Relaxed crystal structures

ZnWN2 (P63mc), relaxed in r2SCAN+rVV10:
{"group": "P6_3mc", "cell": {"a": 2.909, "c": 11.437}, "sites": [["Zn", "2b", "1/3", "2/3", 0], ["W", "2b", "1/3", "2/3", 0.23], ["N", "2b", "1/3", "2/3", 0.6129], ["N", "2b", "1/3", "2/3", 0.8364]]}

CdMoN2 (P63mc), relaxed in r2SCAN+rVV10:
{"group": "P6_3mc", "cell": {"a": 2.953, "c": 12.51}, "sites": [["Cd", "2b", "1/3", "2/3", 0], ["Mo", "2b", "1/3", "2/3", 0.2354], ["N", "2b", "1/3", "2/3", 0.6345], ["N", "2b", "1/3", "2/3", 0.8296]]}

CdWN2 (P63mc), relaxed in r2SCAN+rVV10:
{"group": "P6_3mc", "cell": {"a": 2.95, "c": 12.612}, "sites": [["Cd", "2b", "1/3", "2/3", 0], ["W", "2b", "1/3", "2/3", 0.2361], ["N", "2b", "1/3", "2/3", 0.636], ["N", "2b", "1/3", "2/3", 0.8299]]}

HgMoN2 (P63mc), relaxed in r2SCAN+rVV10:
{"group": "P6_3mc", "cell": {"a": 2.959, "c": 13.02}, "sites": [["Hg", "2b", "1/3", "2/3", 0], ["Mo", "2b", "1/3", "2/3", 0.242], ["N", "2b", "1/3", "2/3", 0.6498], ["N", "2b", "1/3", "2/3", 0.8316]]}

HgMoN2 (P63/mmc), relaxed in r2SCAN+rVV10:
{"group": "P6_3/mmc", "cell": {"a": 2.966, "c": 13.112}, "sites": [["Hg", "2a", 0, 0, 0], ["Mo", "2c", "1/3", "2/3", 0.25], ["N", "4e", 0, 0, 0.1594]]}

CdWN2 (P63/mmc), relaxed in r2SCAN+rVV10:
{"group": "P6_3/mmc", "cell": {"a": 2.955, "c": 13.237}, "sites": [["Cd", "2a", 0, 0, 0], ["W", "2c", "1/3", "2/3", 0.25], ["N", "4e", 0, 0, 0.1602]]}
